Relaxed structures from a DFT study of these cases:
- (1,3-cyclohexadiene)(p-cymene)ruthenium adsorbed on a full inhibitor layer of (dimethylamino)trimethylsilane (bound by SiMe3(NMe2) → SiC5H14N* + ½ H2; 1.9 per nm²) on bare Ru(0001)
- the reaction Ru(cymene)(chd) → C16H21Ru* + H* (by C-H scission; Ru(cymene)(chd) = (1,3-cyclohexadiene)(p-cymene)ruthenium) at a full inhibitor layer of (dimethylamino)trimethylsilane (bound by SiMe3(NMe2) → SiC5H14N* + ½ H2; 1.9 per nm²) on bare Ru(0001)
- (1,3-cyclohexadiene)(p-cymene)ruthenium adsorbed on a full inhibitor layer of (dimethylamino)trimethylsilane (bound by SiMe3(NMe2) → SiC5H14N* + ½ H2; 1.9 per nm²), less one molecule per cell, on bare Ru(0001)
- the reaction Ru(cymene)(chd) → Ru(cymene)* + chd* (Ru(cymene)(chd) = (1,3-cyclohexadiene)(p-cymene)ruthenium) at a full inhibitor layer of (dimethylamino)trimethylsilane (bound by SiMe3(NMe2) → SiC5H14N* + ½ H2; 1.9 per nm²), less one molecule per cell, on bare Ru(0001)

They can include metastable forms and reference structures, such as a clean host or a free molecule. Learned potentials proposed many of the starting structures, and made any amorphous part.

A slab (C31H64N3Ru101Si3), relaxed in r2SCAN+rVV10 with the first 50 atoms held:
202
Lattice="13.485 0 0 -6.7425 11.6784 0 0 0 30" pbc="T T F"
Ru 0 1.557 6
Ru 2.697 1.557 6
Ru 5.394 1.557 6
Ru 8.091 1.557 6
Ru 10.788 1.557 6
Ru -1.349 3.893 6
Ru 1.348 3.893 6
Ru 4.045 3.893 6
Ru 6.742 3.893 6
Ru 9.439 3.893 6
Ru -2.697 6.229 6
Ru 0 6.229 6
Ru 2.697 6.229 6
Ru 5.394 6.229 6
Ru 8.091 6.229 6
Ru -4.046 8.564 6
Ru -1.349 8.564 6
Ru 1.348 8.564 6
Ru 4.045 8.564 6
Ru 6.742 8.564 6
Ru -5.394 10.9 6
Ru -2.697 10.9 6
Ru 0 10.9 6
Ru 2.697 10.9 6
Ru 5.394 10.9 6
Ru 1.348 0.779 8.126
Ru 4.045 0.779 8.126
Ru 6.742 0.779 8.126
Ru 9.439 0.779 8.126
Ru 12.136 0.779 8.126
Ru 0 3.114 8.126
Ru 2.697 3.114 8.126
Ru 5.394 3.114 8.126
Ru 8.091 3.114 8.126
Ru 10.788 3.114 8.126
Ru -1.349 5.45 8.126
Ru 1.348 5.45 8.126
Ru 4.045 5.45 8.126
Ru 6.742 5.45 8.126
Ru 9.439 5.45 8.126
Ru -2.697 7.786 8.126
Ru 0 7.786 8.126
Ru 2.697 7.786 8.126
Ru 5.394 7.786 8.126
Ru 8.091 7.786 8.126
Ru -4.046 10.121 8.126
Ru -1.349 10.121 8.126
Ru 1.348 10.121 8.126
Ru 4.045 10.121 8.126
Ru 6.742 10.121 8.126
Ru 0.002 1.568 10.247
Ru 2.695 1.564 10.246
Ru 4.052 3.901 10.248
Ru 0.003 6.219 10.249
Ru 4.036 8.565 10.247
Ru 6.737 8.561 10.25
Ru 0.01 10.891 10.249
Ru 5.398 1.563 10.254
Ru 8.09 1.562 10.251
Ru 10.784 1.553 10.251
Ru -1.335 3.891 10.257
Ru 1.344 3.889 10.259
Ru 6.74 3.904 10.257
Ru 9.443 3.892 10.252
Ru -2.694 6.222 10.254
Ru 2.696 6.228 10.258
Ru 5.401 6.225 10.261
Ru 8.079 6.227 10.251
Ru -4.058 8.555 10.253
Ru -1.343 8.561 10.25
Ru 1.347 8.572 10.262
Ru -5.396 10.914 10.251
Ru -2.684 10.894 10.251
Ru 2.689 10.89 10.257
Ru 5.387 10.9 10.255
Ru 1.345 0.746 12.326
Ru 4.062 0.799 12.279
Ru 6.734 0.818 12.278
Ru 9.461 0.795 12.291
Ru 12.105 0.751 12.277
Ru 2.732 3.128 12.307
Ru 5.397 3.093 12.289
Ru 8.1 3.087 12.292
Ru 10.763 3.123 12.293
Ru 9.478 5.432 12.278
Ru -1.368 5.453 12.289
Ru 1.374 5.464 12.293
Ru 4.016 5.462 12.293
Ru 0.003 7.749 12.312
Ru -2.687 7.76 12.282
Ru 2.707 7.755 12.29
Ru 5.365 7.803 12.308
Ru 8.124 7.793 12.334
Ru -4.046 10.124 12.277
Ru -1.374 10.141 12.329
Ru 4.062 10.131 12.29
Ru 6.721 10.124 12.284
Ru -0.005 3.1 12.395
Ru 6.756 5.443 12.4
Ru 1.347 10.136 12.397
C 1.297 0.278 14.413
H 0.224 7.288 14.438
C 8.539 7.928 14.431
C -1.728 10.375 14.426
H 3.027 3.48 14.515
H 4.903 7.893 14.501
H 9.116 0.41 14.69
N -0.079 2.983 14.675
H 11.285 3.072 14.669
H 7.832 3.523 14.688
N 6.861 5.41 14.696
H -3.974 7.492 14.713
N 1.296 10.261 14.685
H -6.29 11.311 14.703
H -1.868 11.424 14.727
H 7.351 0.593 14.796
H 11.958 1.429 14.8
H -4.942 8.973 14.78
H -2.619 9.821 14.763
H -4.526 11.453 14.753
H 5.482 3.828 14.884
H 0.986 4.809 14.875
H 8.925 4.915 14.865
H -0.78 4.955 14.919
H 4.746 5.44 14.887
H 2.401 8.461 14.894
H 3.368 9.945 14.918
C -1.392 2.471 15.118
C 1.457 11.66 15.126
C 0.068 4.341 15.241
C 7.945 4.517 15.151
C 5.603 4.858 15.238
Si 1.216 1.877 15.33
Si 7.178 7.085 15.343
C -0.236 7.778 15.32
C 2.425 9.495 15.251
Si -0.295 9.642 15.318
C 2.817 2.831 15.385
H -1.251 7.379 15.404
C 5.56 8.015 15.382
H 3.658 2.136 15.467
H 5.756 9.087 15.48
H 8.282 0.039 16.218
H 11.997 2.535 16.209
H 7.902 4.393 16.242
H 0.348 7.421 16.174
H 4.963 7.695 16.244
H 2.83 3.492 16.26
H 0.078 4.313 16.34
H 5.615 4.848 16.339
H 2.403 9.505 16.351
H 10.589 0.784 17.081
C 0.775 1.539 17.131
C -0.388 10.132 17.139
H -0.07 0.855 17.227
C 7.657 6.888 17.156
H 8.443 2.195 17.293
H 9.729 3.992 17.284
H -2.195 5.907 17.252
H 8.641 6.438 17.308
H -0.546 11.204 17.273
H 1.638 1.056 17.601
H 7.691 7.891 17.594
H -1.258 9.627 17.572
H 0.547 2.438 17.712
H 6.93 6.313 17.737
H 0.484 9.836 17.73
C 10.563 3.997 17.973
C -2.036 5.101 17.96
C 10.47 0.537 18.14
H 3.102 11.321 18.206
H 0.815 6.184 18.251
C 8.424 1.984 18.366
H 11.454 0.295 18.545
H 7.783 1.112 18.513
H -0.543 7.266 18.566
C 9.823 1.7 18.901
H 7.975 2.837 18.877
C 10.731 2.91 18.886
C -0.974 5.189 18.897
C -0.041 6.361 18.91
H 7.792 5.059 19.586
C -1.685 2.993 19.803
C -0.82 4.123 19.822
H 9.039 7.219 19.825
H 0.345 6.54 19.914
H 9.728 1.402 19.952
Ru 10.589 4.838 20.006
C 8.485 5.148 20.421
H 11.929 2.21 20.541
C 9.205 6.383 20.495
H -0.049 4.19 20.58
H 7.751 3.415 21.439
C -3.217 6.374 21.442
H -2.526 7.205 21.534
C 8.051 4.437 21.687
H 7.159 4.924 22.103
C 10.412 5.131 22.14
C 9.195 4.428 22.708
H -2.164 5.015 22.727
H 9.468 3.402 22.97
H 8.888 4.912 23.645

A slab (C15H42N3Ru100Si3), relaxed in r2SCAN+rVV10 with the first 50 atoms held:
163
Lattice="13.485 0 0 -6.7425 11.6784 0 0 0 25" pbc="T T F"
Ru 0 1.557 6
Ru 2.697 1.557 6
Ru 5.394 1.557 6
Ru 8.091 1.557 6
Ru 10.788 1.557 6
Ru -1.349 3.893 6
Ru 1.348 3.893 6
Ru 4.045 3.893 6
Ru 6.742 3.893 6
Ru 9.439 3.893 6
Ru -2.697 6.229 6
Ru 0 6.229 6
Ru 2.697 6.229 6
Ru 5.394 6.229 6
Ru 8.091 6.229 6
Ru -4.046 8.564 6
Ru -1.349 8.564 6
Ru 1.348 8.564 6
Ru 4.045 8.564 6
Ru 6.742 8.564 6
Ru -5.394 10.9 6
Ru -2.697 10.9 6
Ru 0 10.9 6
Ru 2.697 10.9 6
Ru 5.394 10.9 6
Ru 1.348 0.779 8.126
Ru 4.045 0.779 8.126
Ru 6.742 0.779 8.126
Ru 9.439 0.779 8.126
Ru 12.136 0.779 8.126
Ru 0 3.114 8.126
Ru 2.697 3.114 8.126
Ru 5.394 3.114 8.126
Ru 8.091 3.114 8.126
Ru 10.788 3.114 8.126
Ru -1.349 5.45 8.126
Ru 1.348 5.45 8.126
Ru 4.045 5.45 8.126
Ru 6.742 5.45 8.126
Ru 9.439 5.45 8.126
Ru -2.697 7.786 8.126
Ru 0 7.786 8.126
Ru 2.697 7.786 8.126
Ru 5.394 7.786 8.126
Ru 8.091 7.786 8.126
Ru -4.046 10.121 8.126
Ru -1.349 10.121 8.126
Ru 1.348 10.121 8.126
Ru 4.045 10.121 8.126
Ru 6.742 10.121 8.126
Ru 2.694 1.565 10.24
Ru 5.398 1.57 10.246
Ru 8.095 1.559 10.249
Ru 4.047 3.892 10.25
Ru 9.441 3.887 10.249
Ru -2.686 6.22 10.247
Ru -1.339 8.561 10.241
Ru 4.044 8.567 10.249
Ru 6.735 8.559 10.242
Ru 5.384 10.895 10.246
Ru 0.008 1.567 10.251
Ru 10.782 1.56 10.251
Ru -1.338 3.887 10.255
Ru 1.347 3.885 10.261
Ru 6.742 3.904 10.255
Ru -0.001 6.228 10.25
Ru 2.697 6.226 10.256
Ru 5.402 6.232 10.26
Ru 8.079 6.23 10.251
Ru -4.057 8.57 10.253
Ru 1.342 8.569 10.26
Ru -5.383 10.907 10.253
Ru -2.696 10.885 10.253
Ru 0.006 10.887 10.252
Ru 2.687 10.894 10.254
Ru 1.307 0.756 12.338
Ru 4.038 0.772 12.299
Ru 6.724 0.8 12.297
Ru 9.446 0.806 12.293
Ru 12.127 0.75 12.296
Ru 2.722 3.12 12.294
Ru 5.364 3.133 12.288
Ru 8.112 3.093 12.293
Ru 10.762 3.106 12.292
Ru 4.028 5.443 12.293
Ru -1.314 5.464 12.288
Ru 1.356 5.472 12.293
Ru 9.471 5.451 12.295
Ru -2.697 7.795 12.304
Ru -0.006 7.76 12.294
Ru 2.713 7.767 12.291
Ru 5.372 7.806 12.293
Ru 8.137 7.76 12.338
Ru -4.045 10.121 12.299
Ru 4.047 10.088 12.287
Ru 6.756 10.114 12.303
Ru -1.348 10.17 12.339
Ru 0.011 3.146 12.41
Ru 6.71 5.447 12.409
Ru 1.377 10.092 12.41
C 0.032 0.229 14.03
C 9.236 6.918 14.028
C -1.159 11.529 14.034
H 12.38 0.468 14.15
H 6.354 0.719 14.154
H 9.595 5.813 14.15
H 4.667 0.308 14.467
H -3.387 7.478 14.457
H 6.83 10.882 14.459
N 0.04 3.102 14.752
H 6.481 3.405 14.84
H -1.64 4.373 14.847
N 6.74 5.495 14.752
N 1.333 10.094 14.751
H 3.266 10.93 14.84
H 8.703 0.446 14.872
H 11.449 2.649 14.872
H 8.171 3.925 14.875
H 1.944 4.027 14.945
H 4.715 4.937 14.944
H 0.567 5.136 14.942
H 4.989 6.683 14.947
H 1.201 7.982 14.947
H 2.843 8.635 14.949
H 3.056 1.941 14.981
H -1.164 8.046 14.976
H 6.24 8.687 14.984
C -1.326 3.399 15.238
C 7.166 4.163 15.237
C 2.265 11.137 15.235
Si 0.611 1.462 15.299
C 0.921 4.16 15.298
C 5.385 5.73 15.3
Si 7.877 6.808 15.298
C 1.819 8.808 15.3
Si -0.374 10.409 15.299
C 2.424 1.47 15.737
C 6.969 8.376 15.736
C -1.263 8.828 15.732
H 2.74 0.425 15.82
H -2.329 9.067 15.814
H 7.718 9.173 15.81
H -1.362 3.429 16.336
H 7.152 4.115 16.334
H 2.312 11.151 16.332
H 0.904 4.158 16.398
H 5.395 5.715 16.4
H 1.822 8.825 16.401
H 2.59 1.952 16.705
H 6.475 8.285 16.708
H -0.927 8.446 16.701
H 6.868 0.691 16.797
H 12.14 0.93 16.791
H 9.317 5.381 16.791
C -0.267 1.052 16.914
C 8.668 6.251 16.914
C -0.293 11.368 16.917
H 0.13 0.101 17.282
H 9.286 7.071 17.289
H -1.314 11.482 17.295
H -0.095 1.799 17.693
H 7.931 6.02 17.688
H 0.281 10.848 17.69

A slab (C31H64N3Ru101Si3), relaxed in r2SCAN+rVV10 with the first 50 atoms held:
202
Lattice="13.485 0 0 -6.7425 11.6784 0 0 0 30" pbc="T T F"
Ru 0 1.557 6
Ru 2.697 1.557 6
Ru 5.394 1.557 6
Ru 8.091 1.557 6
Ru 10.788 1.557 6
Ru -1.349 3.893 6
Ru 1.348 3.893 6
Ru 4.045 3.893 6
Ru 6.742 3.893 6
Ru 9.439 3.893 6
Ru -2.697 6.229 6
Ru 0 6.229 6
Ru 2.697 6.229 6
Ru 5.394 6.229 6
Ru 8.091 6.229 6
Ru -4.046 8.564 6
Ru -1.349 8.564 6
Ru 1.348 8.564 6
Ru 4.045 8.564 6
Ru 6.742 8.564 6
Ru -5.394 10.9 6
Ru -2.697 10.9 6
Ru 0 10.9 6
Ru 2.697 10.9 6
Ru 5.394 10.9 6
Ru 1.348 0.779 8.126
Ru 4.045 0.779 8.126
Ru 6.742 0.779 8.126
Ru 9.439 0.779 8.126
Ru 12.136 0.779 8.126
Ru 0 3.114 8.126
Ru 2.697 3.114 8.126
Ru 5.394 3.114 8.126
Ru 8.091 3.114 8.126
Ru 10.788 3.114 8.126
Ru -1.349 5.45 8.126
Ru 1.348 5.45 8.126
Ru 4.045 5.45 8.126
Ru 6.742 5.45 8.126
Ru 9.439 5.45 8.126
Ru -2.697 7.786 8.126
Ru 0 7.786 8.126
Ru 2.697 7.786 8.126
Ru 5.394 7.786 8.126
Ru 8.091 7.786 8.126
Ru -4.046 10.121 8.126
Ru -1.349 10.121 8.126
Ru 1.348 10.121 8.126
Ru 4.045 10.121 8.126
Ru 6.742 10.121 8.126
Ru 5.407 1.552 10.235
Ru 8.102 1.55 10.239
Ru 4.047 3.888 10.238
Ru 6.741 3.895 10.245
Ru 9.445 3.898 10.245
Ru -2.683 6.225 10.24
Ru 0.008 6.223 10.249
Ru 2.683 6.234 10.223
Ru 8.072 6.23 10.248
Ru -4.059 8.569 10.248
Ru 6.727 8.567 10.233
Ru -5.393 10.919 10.223
Ru 2.674 1.546 10.267
Ru 0.017 1.555 10.252
Ru 10.797 1.558 10.255
Ru -1.327 3.898 10.261
Ru 1.338 3.901 10.259
Ru 5.414 6.233 10.258
Ru -1.338 8.556 10.256
Ru 1.35 8.564 10.284
Ru 4.041 8.566 10.256
Ru -2.697 10.894 10.252
Ru 0.011 10.892 10.253
Ru 2.698 10.891 10.256
Ru 5.383 10.905 10.255
Ru 4.085 0.796 12.309
Ru 6.687 0.787 12.295
Ru 9.472 0.781 12.284
Ru 12.133 0.797 12.285
Ru 2.685 3.068 12.285
Ru 5.366 3.102 12.265
Ru 8.117 3.102 12.273
Ru 10.805 3.099 12.276
Ru -1.246 5.434 12.344
Ru 4.028 5.453 12.268
Ru 9.452 5.472 12.264
Ru 8.116 7.729 12.313
Ru -2.677 7.797 12.277
Ru -0.003 7.785 12.31
Ru 2.714 7.813 12.299
Ru 5.4 7.804 12.291
Ru -4.051 10.125 12.304
Ru -1.345 10.06 12.274
Ru 4.072 10.101 12.292
Ru 6.727 10.121 12.307
Ru 1.343 0.734 12.433
Ru -0.012 3.149 12.395
Ru 6.749 5.396 12.389
Ru 1.34 10.162 12.412
Ru 1.367 5.445 12.497
H 3.787 5.074 13.933
C -5.443 10.928 14.048
H 9.577 6.05 14.134
C 9.01 7.035 14.126
H -4.527 10.193 14.118
H 7.149 10.181 14.139
H 4.535 0.639 14.233
C 5.63 0.941 14.158
C 2.631 5.415 14.185
H 8.707 1.053 14.427
H 7.463 2.985 14.393
H 2.265 3.299 14.425
H 8.888 4.051 14.548
H 2.886 7.596 14.463
H -3.731 7.733 14.549
H 5.669 1.921 14.649
H 10.58 2.384 14.576
H 10.595 4.749 14.576
H 3.27 11.509 14.601
Ru 0.039 4.76 14.72
N 7.006 5.024 14.706
H -2.346 9.961 14.75
N 1.308 10.738 14.719
H 5.497 7.619 14.812
H 5.274 3.854 14.885
C 7.883 3.868 14.92
C 9.021 0.136 14.957
C 2.128 4.26 14.972
C 2.832 6.636 14.99
H -0.994 8.902 15.068
H 11.994 1.504 15.192
Si -0.333 11.315 15.23
C -2.096 4.788 15.305
Si 7.691 6.565 15.341
H -1.933 6.943 15.293
H 1.169 8.704 15.287
H 2.798 9.391 15.294
H 5.373 10.755 15.347
C 11.266 2.28 15.428
C 5.75 4.7 15.388
H 5.069 5.543 15.362
C -1.459 9.836 15.383
H 2.753 1.685 15.483
H 6.628 8.755 15.512
C 1.749 9.591 15.529
C 6.271 7.733 15.581
C -1.553 3.564 15.742
C -1.521 6.024 15.688
Si -5.307 11.313 15.902
H 9.102 0.381 16.024
H 7.946 3.594 15.984
H 3.727 0.354 16.099
C 2.775 0.876 16.208
H 3.687 3.52 16.225
H -4.2 9.057 16.245
H 10.677 1.961 16.297
C 3.042 6.637 16.309
C 2.767 4.094 16.363
H 5.937 4.418 16.436
H -1.801 9.74 16.418
C 5.493 10.993 16.409
N -0.07 0.136 16.636
C -0.415 3.624 16.575
H 5.799 7.597 16.559
H 1.676 9.804 16.608
H 4.598 11.535 16.732
C -0.63 6.07 16.805
H 3.224 7.578 16.822
H 7.148 1.343 16.922
H 0.074 2.702 16.852
H -0.203 8.144 16.884
C -4.758 9.771 16.853
C 6.633 0.38 16.951
H 2.148 3.459 16.997
H 9.294 5.529 16.978
C 8.391 6.142 17.038
H 5.519 10.05 16.979
C 3.12 5.388 17.122
H 2.758 1.285 17.219
C -0.049 4.862 17.172
H 7.878 9.243 17.292
H 5.641 0.56 17.374
H -2.62 7.778 17.409
H 4.14 5.301 17.52
H 7.651 5.601 17.637
H 8.646 7.049 17.588
C -0.48 7.354 17.586
H 0.43 11.408 17.646
H -4.102 10.069 17.678
H 0.712 4.857 17.939
C 0.005 0.48 18.048
H 2.504 5.495 18.018
C -1.851 7.713 18.177
H 0.882 1.092 18.262
H 12.603 1.056 18.34
H 1.564 7.211 18.325
C 0.553 7.337 18.703
H -1.802 8.676 18.693
H 6.789 11.269 18.698
H -2.163 6.953 18.899
H 0.516 8.286 19.242
H 0.347 6.545 19.428

A slab (C31H64N3Ru101Si3), relaxed in r2SCAN+rVV10 with the first 50 atoms held:
202
Lattice="13.485 0 0 -6.7425 11.6784 0 0 0 30" pbc="T T F"
Ru 0 1.557 6
Ru 2.697 1.557 6
Ru 5.394 1.557 6
Ru 8.091 1.557 6
Ru 10.788 1.557 6
Ru -1.349 3.893 6
Ru 1.348 3.893 6
Ru 4.045 3.893 6
Ru 6.742 3.893 6
Ru 9.439 3.893 6
Ru -2.697 6.229 6
Ru 0 6.229 6
Ru 2.697 6.229 6
Ru 5.394 6.229 6
Ru 8.091 6.229 6
Ru -4.046 8.564 6
Ru -1.349 8.564 6
Ru 1.348 8.564 6
Ru 4.045 8.564 6
Ru 6.742 8.564 6
Ru -5.394 10.9 6
Ru -2.697 10.9 6
Ru 0 10.9 6
Ru 2.697 10.9 6
Ru 5.394 10.9 6
Ru 1.348 0.779 8.126
Ru 4.045 0.779 8.126
Ru 6.742 0.779 8.126
Ru 9.439 0.779 8.126
Ru 12.136 0.779 8.126
Ru 0 3.114 8.126
Ru 2.697 3.114 8.126
Ru 5.394 3.114 8.126
Ru 8.091 3.114 8.126
Ru 10.788 3.114 8.126
Ru -1.349 5.45 8.126
Ru 1.348 5.45 8.126
Ru 4.045 5.45 8.126
Ru 6.742 5.45 8.126
Ru 9.439 5.45 8.126
Ru -2.697 7.786 8.126
Ru 0 7.786 8.126
Ru 2.697 7.786 8.126
Ru 5.394 7.786 8.126
Ru 8.091 7.786 8.126
Ru -4.046 10.121 8.126
Ru -1.349 10.121 8.126
Ru 1.348 10.121 8.126
Ru 4.045 10.121 8.126
Ru 6.742 10.121 8.126
Ru 5.399 1.545 10.244
Ru 0.001 1.572 10.236
Ru 2.699 1.564 10.219
Ru 8.103 1.558 10.243
Ru 10.777 1.566 10.23
Ru 2.701 6.226 10.246
Ru 5.389 6.236 10.235
Ru 8.07 6.22 10.244
Ru 6.746 8.542 10.247
Ru 1.344 8.553 10.245
Ru -2.697 10.916 10.189
Ru 5.378 10.881 10.24
Ru -1.34 3.888 10.276
Ru 1.341 3.889 10.254
Ru 4.048 3.899 10.251
Ru 6.752 3.893 10.261
Ru 9.435 3.888 10.263
Ru -2.686 6.218 10.268
Ru -0.009 6.23 10.258
Ru -4.042 8.557 10.261
Ru -1.342 8.572 10.273
Ru 4.067 8.553 10.262
Ru -5.392 10.909 10.253
Ru -0.017 10.888 10.264
Ru 2.701 10.901 10.255
Ru 9.453 0.749 12.269
Ru 1.277 0.774 12.312
Ru 4.02 0.838 12.336
Ru 6.76 0.763 12.275
Ru 12.123 0.764 12.287
Ru 2.722 3.107 12.271
Ru 5.366 3.096 12.293
Ru 10.799 3.112 12.284
Ru -1.339 5.428 12.298
Ru 6.769 5.442 12.348
Ru 9.415 5.446 12.317
Ru 1.362 5.451 12.28
Ru 4.042 5.454 12.283
Ru -2.705 7.749 12.342
Ru 2.714 7.741 12.275
Ru 8.125 7.771 12.311
Ru -4.06 10.134 12.297
Ru 1.356 10.128 12.276
Ru 4.018 10.117 12.299
Ru 6.762 10.162 12.311
Ru 8.112 3.031 12.368
Ru 0.033 3.132 12.403
Ru 0.053 7.777 12.401
Ru 5.353 7.78 12.55
Ru -1.358 10.142 12.454
H 6.824 8.597 13.309
C -2.744 11.033 13.721
C 0.017 0.174 13.982
H -3.763 10.413 14.029
H 12.363 0.432 14.109
C 7.823 5.55 14.228
H -3.254 7.304 14.213
H 8.94 5.341 14.294
H 1.248 10.026 14.314
H 5.017 2.858 14.361
H 6.795 10.814 14.417
H 6.563 1.244 14.583
N 8.103 2.713 14.647
C 4.974 8.033 14.606
N 0.219 8.174 14.595
H 2.291 8.581 14.649
Si -1.327 9.128 14.552
H 4.423 10.176 14.605
H 10.072 1.992 14.746
H 2.452 3.352 14.697
H 1.481 4.824 14.653
H 7.704 6.525 14.722
H -2.565 11.442 14.716
H 8.216 0.617 14.809
N 0.354 3.042 14.76
H -1.048 4.614 14.816
C 1.338 9.067 14.874
H 9.914 3.742 14.985
C -2.717 7.909 14.991
C 7.53 1.427 15.075
C 1.55 3.827 15.099
H 4.635 4.41 15.116
C 9.46 2.777 15.21
C 5.326 3.569 15.159
Si 7.119 4.118 15.195
C 4.522 9.246 15.192
Si 0.533 1.328 15.34
H -1.673 3.047 15.285
H -0.445 6.312 15.28
H 3.025 1.328 15.383
C -0.814 3.699 15.368
H 5.748 6.181 15.369
H 1.288 6.603 15.467
C 0.299 7.057 15.532
H -3.522 8.461 15.488
C 5.169 7.049 15.662
H -2.344 7.142 15.673
H 1.351 9.384 15.925
H 3.246 6.144 16.029
H -0.624 11.101 15.958
C 2.225 1.041 16.064
H 5.13 3.015 16.087
C -1.156 10.168 16.149
H 7.37 1.404 16.164
H 1.666 3.937 16.19
H 9.45 2.625 16.299
H -4.423 11.65 16.282
H 11.744 1.178 16.393
H -0.639 3.938 16.428
Ru 6.182 8.69 16.441
C 4.007 6.714 16.584
H 0.141 7.399 16.565
C 4.182 9.199 16.6
H -2.136 10.423 16.559
C 12.779 1.059 16.72
H -0.607 9.631 16.928
H 12.895 0.018 17.034
H 2.345 1.583 17.007
C 7.427 4.247 17.047
H 2.354 8.081 16.981
H 3.923 10.158 17.056
C 3.428 8.008 17.168
H 8.378 4.709 17.306
H 9.667 6.402 17.307
H 4.363 6.049 17.379
H 7.392 3.256 17.511
H 6.624 4.832 17.5
H -0.545 1.695 17.594
H -2.088 8.234 17.571
H 7.089 6.6 18.123
C 7.3 7.658 18.133
C -3.751 6.989 18.234
C 8.666 8.062 18.185
H -1.615 6.708 18.32
H 3.523 8.019 18.257
C -4.545 9.407 18.342
C -2.333 7.53 18.361
H -3.526 9.771 18.355
C 6.258 8.535 18.569
C -5.593 10.318 18.599
H -5.353 11.366 18.745
C 6.591 9.897 18.826
H 4.662 10.882 18.871
H 5.349 8.127 18.999
H -2.201 8.039 19.32
H 10.218 5.242 19.43
H 8.488 5.59 19.389
C 9.476 6.045 19.419
C 5.575 10.798 19.461
H 12.714 0.122 19.619
H 9.562 6.6 20.357
H 5.289 10.391 20.436
